Relaxed structures from a DFT study of Co at the Σ13 (320)[001] symmetric tilt grain boundary in fcc Cu

They can include metastable forms and reference structures, such as a clean host or a free molecule. Learned potentials proposed many of the starting structures, and made any amorphous part.

A slab (CoCu149, net moment 1.9 μB), relaxed in r2SCAN with the first 24 atoms held:
150
Lattice="5.3635 6.4461 0 -5.3635 6.4461 0 0 0 37.28" pbc="T T F"
Cu 0.001 3.443 16.398
Cu -1.787 9.889 16.398
Cu 1.788 9.889 16.398
Cu 0.001 1.024 16.873
Cu -1.787 7.47 16.873
Cu 1.788 7.47 16.873
Cu -1.787 4.942 17.011
Cu 1.788 4.942 17.011
Cu 0.001 11.388 17.011
Cu -1.787 2.52 18.138
Cu 1.788 2.519 18.138
Cu -3.575 6.287 18.144
Cu 0.001 6.287 18.144
Cu 3.576 6.287 18.144
Cu 0.001 8.966 18.138
Cu -1.787 4.937 19.281
Cu 1.788 4.937 19.281
Cu 0.001 11.383 19.281
Cu 0.001 1.023 19.424
Cu -1.787 7.469 19.424
Cu 1.788 7.469 19.424
Cu 0.001 3.444 19.907
Cu -1.787 9.89 19.907
Cu 1.788 9.89 19.907
Cu 0.002 1.497 6.509
Cu -1.786 7.944 6.509
Cu 1.79 7.944 6.509
Cu -1.786 5.476 6.939
Cu 1.79 5.476 6.939
Cu 0.002 11.922 6.939
Cu -1.786 2.987 7.359
Cu 1.79 2.987 7.359
Cu 0.002 9.433 7.359
Cu -3.574 6.945 7.828
Cu 0.002 6.945 7.829
Cu 3.578 6.945 7.828
Cu -3.574 4.457 8.281
Cu 0.002 4.457 8.281
Cu 3.577 4.457 8.281
Cu 0.002 2.006 8.865
Cu -1.786 8.453 8.866
Cu 1.79 8.453 8.866
Cu -1.786 5.962 9.347
Cu 1.79 5.962 9.347
Cu 0.002 12.408 9.347
Cu -1.786 3.486 9.824
Cu 1.789 3.486 9.824
Cu 0.001 9.932 9.824
Cu -3.575 7.45 10.346
Cu 0.001 7.45 10.347
Cu 3.577 7.45 10.346
Cu -3.574 4.963 10.797
Cu 0.001 4.964 10.797
Cu 3.577 4.963 10.797
Cu 0.001 2.487 11.333
Cu -1.787 8.934 11.333
Cu 1.789 8.934 11.333
Cu 0.001 0.013 11.823
Cu -1.787 6.459 11.823
Cu 1.789 6.459 11.823
Cu -1.787 3.964 12.284
Cu 1.789 3.964 12.284
Cu 0.001 10.41 12.284
Cu -3.575 7.951 12.85
Cu 0.001 7.951 12.85
Cu 3.577 7.951 12.85
Cu -3.574 5.461 13.259
Cu 0.001 5.461 13.259
Cu 3.577 5.461 13.259
Cu 0.001 2.972 13.834
Cu -1.787 9.418 13.834
Cu 1.789 9.418 13.834
Cu 0.001 0.527 14.32
Cu -1.787 6.973 14.32
Cu 1.789 6.973 14.32
Cu -1.786 4.44 14.703
Cu 1.789 4.441 14.703
Cu 0.001 10.887 14.703
Cu -3.575 8.464 15.411
Cu 0 8.464 15.411
Cu 3.576 8.464 15.411
Cu -3.575 5.968 15.691
Cu 0.001 5.968 15.691
Cu 3.576 5.968 15.692
Cu -3.575 5.969 20.596
Cu 0.001 5.968 20.596
Cu 3.576 5.968 20.595
Cu -3.575 8.463 20.883
Cu 0 8.464 20.883
Cu 3.576 8.463 20.883
Cu -1.787 4.442 21.593
Cu 1.789 4.442 21.593
Cu 0.001 10.888 21.594
Cu 0.001 0.527 21.972
Cu -1.786 6.974 21.972
Cu 1.788 6.973 21.972
Cu 0.001 2.973 22.46
Cu -1.787 9.419 22.46
Cu 1.789 9.419 22.46
Cu -3.574 5.462 23.027
Cu 0.001 5.463 23.027
Cu 3.577 5.462 23.027
Cu -3.574 7.951 23.443
Cu 0.001 7.952 23.444
Cu 3.577 7.951 23.443
Cu -1.786 3.965 24.016
Cu 1.788 3.965 24.016
Cu 0.001 10.41 24.017
Cu 0.001 0.013 24.468
Cu -1.787 6.46 24.468
Cu 1.789 6.46 24.468
Cu 0.001 2.487 24.958
Cu -1.788 8.934 24.958
Cu 1.79 8.934 24.958
Cu -3.576 4.964 25.486
Cu 0.001 4.968 25.489
Cu 3.578 4.964 25.486
Cu -3.576 7.453 25.943
Cu 0.001 7.452 25.948
Cu 3.579 7.453 25.943
Cu -1.786 3.477 26.482
Cu 1.789 3.477 26.482
Cu 0.001 9.92 26.485
Cu -1.789 5.962 26.956
Cu 1.792 5.962 26.955
Cu 0.002 12.408 26.952
Cu 0.002 2.003 27.441
Cu -1.786 8.448 27.441
Cu 1.79 8.448 27.441
Cu -3.576 4.473 27.949
Cu 3.58 4.473 27.949
Cu 0.002 4.475 27.95
Cu -3.573 6.972 28.417
Co 0.002 6.964 28.433
Cu 3.577 6.972 28.417
Cu -1.786 2.975 29
Cu 1.792 2.975 29
Cu 0.002 9.416 29.003
Cu -1.791 5.459 29.47
Cu 1.796 5.459 29.47
Cu 0.002 11.906 29.458
Cu 0.002 1.512 29.915
Cu -1.788 7.956 29.922
Cu 1.793 7.956 29.922
Cu 0.003 3.991 30.348
Cu -1.782 10.436 30.356
Cu 1.787 10.436 30.356
Cu -3.584 6.47 30.774
Cu 0.002 6.473 30.784
Cu 3.588 6.47 30.774

A slab (CoCu149, net moment 1.9 μB), relaxed in r2SCAN with the first 24 atoms held:
150
Lattice="5.3635 6.4461 0 -5.3635 6.4461 0 0 0 37.28" pbc="T T F"
Cu 0.001 3.443 16.398
Cu -1.787 9.889 16.398
Cu 1.788 9.889 16.398
Cu 0.001 1.024 16.873
Cu -1.787 7.47 16.873
Cu 1.788 7.47 16.873
Cu -1.787 4.942 17.011
Cu 1.788 4.942 17.011
Cu 0.001 11.388 17.011
Cu -1.787 2.52 18.138
Cu 1.788 2.519 18.138
Cu -3.575 6.287 18.144
Cu 0.001 6.287 18.144
Cu 3.576 6.287 18.144
Cu 0.001 8.966 18.138
Cu -1.787 4.937 19.281
Cu 1.788 4.937 19.281
Cu 0.001 11.383 19.281
Cu 0.001 1.023 19.424
Cu -1.787 7.469 19.424
Cu 1.788 7.469 19.424
Cu 0.001 3.444 19.907
Cu -1.787 9.89 19.907
Cu 1.788 9.89 19.907
Cu 0.002 1.497 6.509
Cu -1.786 7.943 6.509
Cu 1.79 7.943 6.509
Cu -1.786 5.475 6.939
Cu 1.79 5.475 6.939
Cu 0.002 11.921 6.939
Cu -1.786 2.986 7.359
Cu 1.79 2.986 7.359
Cu 0.002 9.433 7.359
Cu -3.574 6.944 7.828
Cu 0.002 6.944 7.828
Cu 3.577 6.944 7.828
Cu -3.574 4.456 8.281
Cu 0.002 4.456 8.281
Cu 3.577 4.456 8.281
Cu 0.002 2.006 8.866
Cu -1.786 8.452 8.866
Cu 1.79 8.452 8.866
Cu -1.786 5.962 9.346
Cu 1.79 5.962 9.347
Cu 0.002 12.408 9.346
Cu -1.786 3.485 9.824
Cu 1.789 3.485 9.824
Cu 0.001 9.931 9.824
Cu -3.575 7.45 10.346
Cu 0.001 7.45 10.346
Cu 3.577 7.45 10.346
Cu -3.574 4.963 10.797
Cu 0.001 4.963 10.797
Cu 3.577 4.963 10.797
Cu 0.001 2.487 11.333
Cu -1.787 8.933 11.333
Cu 1.789 8.933 11.333
Cu 0.001 0.013 11.823
Cu -1.787 6.459 11.823
Cu 1.789 6.459 11.823
Cu -1.787 3.963 12.284
Cu 1.789 3.963 12.284
Cu 0.001 10.409 12.284
Cu -3.575 7.951 12.85
Cu 0.001 7.951 12.85
Cu 3.577 7.951 12.85
Cu -3.574 5.461 13.259
Cu 0.001 5.461 13.259
Cu 3.577 5.461 13.259
Cu 0.001 2.972 13.834
Cu -1.787 9.418 13.834
Cu 1.789 9.418 13.834
Cu 0.001 0.527 14.32
Cu -1.787 6.973 14.32
Cu 1.789 6.973 14.32
Cu -1.786 4.44 14.703
Cu 1.789 4.441 14.703
Cu 0.001 10.886 14.703
Cu -3.575 8.464 15.41
Cu 0 8.463 15.41
Cu 3.576 8.464 15.411
Cu -3.575 5.968 15.691
Cu 0 5.968 15.691
Cu 3.576 5.968 15.691
Cu -3.575 5.969 20.595
Cu 0.001 5.968 20.596
Cu 3.576 5.968 20.595
Cu -3.575 8.463 20.883
Cu 0 8.463 20.882
Cu 3.576 8.463 20.882
Cu -1.788 4.442 21.593
Cu 1.789 4.442 21.593
Cu 0.002 10.888 21.593
Cu 0 0.527 21.972
Cu -1.786 6.973 21.972
Cu 1.789 6.974 21.972
Cu 0.001 2.972 22.459
Cu -1.786 9.419 22.459
Cu 1.789 9.419 22.461
Cu -3.574 5.463 23.027
Cu 0.001 5.463 23.027
Cu 3.577 5.463 23.027
Cu -3.574 7.951 23.443
Cu 0.002 7.952 23.443
Cu 3.577 7.952 23.443
Cu -1.785 3.964 24.014
Cu 1.789 3.964 24.015
Cu 0 10.41 24.014
Cu 0.001 0.015 24.468
Cu -1.787 6.46 24.468
Cu 1.789 6.461 24.469
Cu 0.003 2.486 24.959
Cu -1.788 8.932 24.959
Cu 1.789 8.935 24.961
Cu -3.575 4.964 25.488
Cu 0.003 4.965 25.485
Cu 3.576 4.965 25.485
Cu -3.574 7.45 25.947
Cu 0.002 7.454 25.945
Cu 3.577 7.453 25.945
Cu -1.785 3.477 26.482
Cu 1.789 3.477 26.482
Cu -0.001 9.923 26.482
Cu -1.784 5.963 26.954
Cu 1.789 5.961 26.953
Cu -0.001 12.409 26.954
Cu 0.003 2.004 27.443
Cu -1.787 8.45 27.443
Cu 1.79 8.45 27.442
Cu 0.001 4.475 27.95
Cu 3.579 4.475 27.95
Co -3.574 4.474 27.964
Cu -3.574 6.972 28.418
Cu 0.002 6.974 28.417
Cu 3.578 6.974 28.417
Cu -1.78 2.977 29.004
Cu 1.79 2.977 28.998
Cu -0.002 9.423 29.004
Cu -1.778 5.464 29.469
Cu 1.79 5.465 29.461
Cu -0.005 11.91 29.469
Cu 0.004 1.509 29.92
Cu -1.787 7.956 29.919
Cu 1.79 7.958 29.91
Cu 0.012 3.993 30.355
Cu -1.795 10.439 30.355
Cu 1.791 10.436 30.361
Cu -3.573 6.469 30.772
Cu 0.007 6.475 30.776
Cu 3.573 6.474 30.777

A slab (CoCu149, net moment 1.9 μB), relaxed in r2SCAN with the first 24 atoms held:
150
Lattice="5.3635 6.4461 0 -5.3635 6.4461 0 0 0 37.28" pbc="T T F"
Cu 0.001 3.443 16.398
Cu -1.787 9.889 16.398
Cu 1.788 9.889 16.398
Cu 0.001 1.024 16.873
Cu -1.787 7.47 16.873
Cu 1.788 7.47 16.873
Cu -1.787 4.942 17.011
Cu 1.788 4.942 17.011
Cu 0.001 11.388 17.011
Cu -1.787 2.52 18.138
Cu 1.788 2.519 18.138
Cu -3.575 6.287 18.144
Cu 0.001 6.287 18.144
Cu 3.576 6.287 18.144
Cu 0.001 8.966 18.138
Cu -1.787 4.937 19.281
Cu 1.788 4.937 19.281
Cu 0.001 11.383 19.281
Cu 0.001 1.023 19.424
Cu -1.787 7.469 19.424
Cu 1.788 7.469 19.424
Cu 0.001 3.444 19.907
Cu -1.787 9.89 19.907
Cu 1.788 9.89 19.907
Cu 0.002 1.497 6.509
Cu -1.786 7.943 6.509
Cu 1.79 7.943 6.509
Cu -1.786 5.475 6.939
Cu 1.79 5.475 6.939
Cu 0.002 11.921 6.939
Cu -1.786 2.987 7.359
Cu 1.79 2.987 7.359
Cu 0.002 9.433 7.359
Cu -3.574 6.945 7.828
Cu 0.002 6.945 7.828
Cu 3.578 6.945 7.828
Cu -3.574 4.457 8.281
Cu 0.002 4.456 8.281
Cu 3.578 4.457 8.281
Cu 0.002 2.006 8.865
Cu -1.786 8.453 8.865
Cu 1.79 8.452 8.865
Cu -1.786 5.962 9.346
Cu 1.79 5.962 9.346
Cu 0.002 12.408 9.346
Cu -1.786 3.486 9.824
Cu 1.789 3.486 9.824
Cu 0.001 9.932 9.824
Cu -3.574 7.45 10.346
Cu 0.001 7.45 10.346
Cu 3.577 7.45 10.346
Cu -3.574 4.963 10.797
Cu 0.001 4.963 10.797
Cu 3.577 4.963 10.797
Cu 0.001 2.487 11.333
Cu -1.787 8.934 11.333
Cu 1.789 8.934 11.333
Cu 0.001 0.013 11.823
Cu -1.787 6.459 11.823
Cu 1.789 6.459 11.823
Cu -1.787 3.964 12.284
Cu 1.789 3.964 12.284
Cu 0.001 10.409 12.284
Cu -3.575 7.951 12.849
Cu 0.001 7.951 12.849
Cu 3.577 7.951 12.849
Cu -3.574 5.461 13.259
Cu 0.001 5.461 13.259
Cu 3.577 5.461 13.259
Cu 0.001 2.972 13.834
Cu -1.787 9.418 13.834
Cu 1.789 9.418 13.834
Cu 0.001 0.527 14.319
Cu -1.787 6.973 14.32
Cu 1.789 6.973 14.32
Cu -1.787 4.44 14.703
Cu 1.789 4.441 14.703
Cu 0.001 10.887 14.703
Cu -3.575 8.464 15.41
Cu 0.001 8.464 15.41
Cu 3.576 8.463 15.41
Cu -3.575 5.968 15.691
Cu 0.001 5.968 15.691
Cu 3.576 5.968 15.692
Cu -3.575 5.969 20.596
Cu 0 5.969 20.596
Cu 3.576 5.969 20.596
Cu -3.575 8.464 20.883
Cu 0 8.464 20.883
Cu 3.576 8.463 20.883
Cu -1.787 4.442 21.593
Cu 1.788 4.442 21.593
Cu 0.001 10.889 21.593
Cu 0.001 0.528 21.972
Cu -1.787 6.974 21.973
Cu 1.788 6.974 21.973
Cu 0.001 2.973 22.46
Cu -1.787 9.419 22.46
Cu 1.789 9.419 22.459
Cu -3.575 5.463 23.027
Cu 0.001 5.463 23.028
Cu 3.577 5.463 23.027
Cu -3.574 7.952 23.444
Cu 0.001 7.953 23.444
Cu 3.576 7.953 23.443
Cu -1.788 3.965 24.016
Cu 1.789 3.966 24.016
Cu 0 10.411 24.017
Cu 0.001 0.015 24.469
Cu -1.787 6.461 24.47
Cu 1.788 6.461 24.469
Cu 0 2.488 24.959
Cu -1.787 8.934 24.96
Cu 1.787 8.934 24.96
Cu -3.575 4.967 25.486
Cu 0.001 4.966 25.487
Cu 3.576 4.966 25.486
Cu -3.575 7.455 25.945
Cu 0 7.456 25.946
Cu 3.576 7.455 25.945
Cu -1.786 3.479 26.482
Cu 1.787 3.478 26.482
Cu 0.001 9.928 26.486
Cu -1.785 5.965 26.953
Cu 1.787 5.965 26.953
Cu 0 12.411 26.956
Cu 0.001 2.002 27.444
Cu -1.786 8.452 27.441
Cu 1.788 8.453 27.441
Cu -3.571 4.478 27.951
Cu 0.001 4.474 27.951
Cu 3.572 4.477 27.951
Cu -3.57 6.977 28.42
Cu 0.001 6.973 28.417
Cu 3.571 6.977 28.419
Cu -1.786 2.98 28.999
Cu 1.788 2.98 28.999
Cu 0.001 9.423 29.002
Cu -1.787 5.465 29.467
Cu 1.789 5.465 29.467
Co 0 11.915 29.464
Cu 0.001 1.516 29.921
Cu -1.786 7.96 29.918
Cu 1.788 7.96 29.918
Cu 0.002 3.998 30.355
Cu -1.787 10.439 30.362
Cu 1.789 10.439 30.362
Cu -3.576 6.471 30.784
Cu 0.001 6.477 30.775
Cu 3.577 6.471 30.785

A slab (CoCu149, net moment 2.1 μB), relaxed in r2SCAN with the first 24 atoms held:
150
Lattice="5.3635 6.4461 0 -5.3635 6.4461 0 0 0 37.28" pbc="T T F"
Cu 0.001 3.443 16.398
Cu -1.787 9.889 16.398
Cu 1.788 9.889 16.398
Cu 0.001 1.024 16.873
Cu -1.787 7.47 16.873
Cu 1.788 7.47 16.873
Cu -1.787 4.942 17.011
Cu 1.788 4.942 17.011
Cu 0.001 11.388 17.011
Cu -1.787 2.52 18.138
Cu 1.788 2.519 18.138
Cu -3.575 6.287 18.144
Cu 0.001 6.287 18.144
Cu 3.576 6.287 18.144
Cu 0.001 8.966 18.138
Cu -1.787 4.937 19.281
Cu 1.788 4.937 19.281
Cu 0.001 11.383 19.281
Cu 0.001 1.023 19.424
Cu -1.787 7.469 19.424
Cu 1.788 7.469 19.424
Cu 0.001 3.444 19.907
Cu -1.787 9.89 19.907
Cu 1.788 9.89 19.907
Cu 0.002 1.497 6.509
Cu -1.786 7.943 6.509
Cu 1.79 7.943 6.509
Cu -1.786 5.475 6.939
Cu 1.79 5.475 6.939
Cu 0.002 11.921 6.939
Cu -1.786 2.986 7.359
Cu 1.79 2.986 7.359
Cu 0.002 9.432 7.359
Cu -3.574 6.945 7.828
Cu 0.002 6.944 7.828
Cu 3.577 6.944 7.828
Cu -3.574 4.456 8.281
Cu 0.002 4.456 8.281
Cu 3.578 4.456 8.281
Cu 0.002 2.006 8.866
Cu -1.786 8.452 8.866
Cu 1.79 8.452 8.866
Cu -1.786 5.962 9.346
Cu 1.79 5.962 9.346
Cu 0.002 12.408 9.346
Cu -1.786 3.485 9.824
Cu 1.789 3.485 9.824
Cu 0.001 9.931 9.824
Cu -3.575 7.45 10.346
Cu 0.001 7.449 10.346
Cu 3.577 7.449 10.346
Cu -3.574 4.963 10.797
Cu 0.001 4.963 10.797
Cu 3.577 4.963 10.797
Cu 0.001 2.487 11.333
Cu -1.787 8.933 11.333
Cu 1.789 8.933 11.333
Cu 0.001 0.013 11.823
Cu -1.787 6.459 11.823
Cu 1.789 6.459 11.823
Cu -1.787 3.963 12.284
Cu 1.789 3.963 12.284
Cu 0.001 10.409 12.284
Cu -3.575 7.951 12.85
Cu 0.001 7.951 12.849
Cu 3.577 7.951 12.849
Cu -3.575 5.461 13.259
Cu 0.001 5.461 13.259
Cu 3.577 5.461 13.259
Cu 0.001 2.972 13.834
Cu -1.787 9.418 13.834
Cu 1.789 9.418 13.834
Cu 0.001 0.527 14.32
Cu -1.787 6.973 14.32
Cu 1.789 6.973 14.32
Cu -1.787 4.44 14.703
Cu 1.789 4.441 14.703
Cu 0.001 10.886 14.703
Cu -3.575 8.464 15.411
Cu 0 8.463 15.41
Cu 3.576 8.463 15.411
Cu -3.575 5.968 15.691
Cu 0 5.968 15.691
Cu 3.576 5.968 15.691
Cu -3.575 5.968 20.596
Cu 0 5.968 20.596
Cu 3.576 5.968 20.595
Cu -3.575 8.463 20.883
Cu 0.001 8.464 20.883
Cu 3.576 8.464 20.883
Cu -1.787 4.442 21.593
Cu 1.789 4.442 21.593
Cu 0.001 10.889 21.593
Cu 0.001 0.527 21.972
Cu -1.787 6.973 21.972
Cu 1.789 6.973 21.972
Cu 0.001 2.973 22.46
Cu -1.787 9.419 22.46
Cu 1.789 9.42 22.46
Cu -3.574 5.463 23.03
Cu 0.002 5.463 23.027
Cu 3.576 5.463 23.027
Cu -3.574 7.952 23.443
Cu 0.002 7.952 23.442
Cu 3.577 7.952 23.442
Cu -1.787 3.965 24.017
Cu 1.789 3.964 24.016
Cu 0.002 10.411 24.016
Cu 0.001 0.014 24.469
Cu -1.786 6.46 24.469
Cu 1.789 6.461 24.47
Cu 0 2.487 24.959
Cu -1.785 8.933 24.959
Cu 1.789 8.933 24.96
Cu -3.574 4.964 25.492
Cu 0.002 4.965 25.486
Cu 3.576 4.965 25.485
Cu -3.574 7.453 25.942
Cu 0.002 7.454 25.946
Cu 3.577 7.454 25.945
Cu -1.787 3.478 26.484
Cu 1.79 3.477 26.481
Cu 0.002 9.925 26.482
Cu -1.785 5.96 26.955
Cu 1.79 5.962 26.954
Cu 0.001 12.408 26.953
Cu 0.005 2.003 27.441
Cu -1.788 8.449 27.44
Cu 1.79 8.455 27.442
Cu 0.006 4.472 27.949
Cu 3.576 4.473 27.948
Cu -3.575 4.478 27.97
Cu -3.573 6.969 28.408
Cu 0.004 6.971 28.412
Cu 3.576 6.974 28.412
Cu -1.782 2.976 28.998
Cu 1.792 2.968 29.004
Cu -0.003 9.418 28.994
Cu 1.792 5.45 29.463
Cu -1.772 5.461 29.47
Cu -0.012 11.913 29.465
Cu -0.001 1.508 29.916
Cu 1.791 7.93 29.91
Cu -1.782 7.951 29.917
Cu 0.003 3.988 30.356
Cu -1.779 10.434 30.355
Co 1.78 10.379 30.384
Cu -3.575 6.463 30.752
Cu 0.01 6.468 30.777
Cu 3.573 6.47 30.777
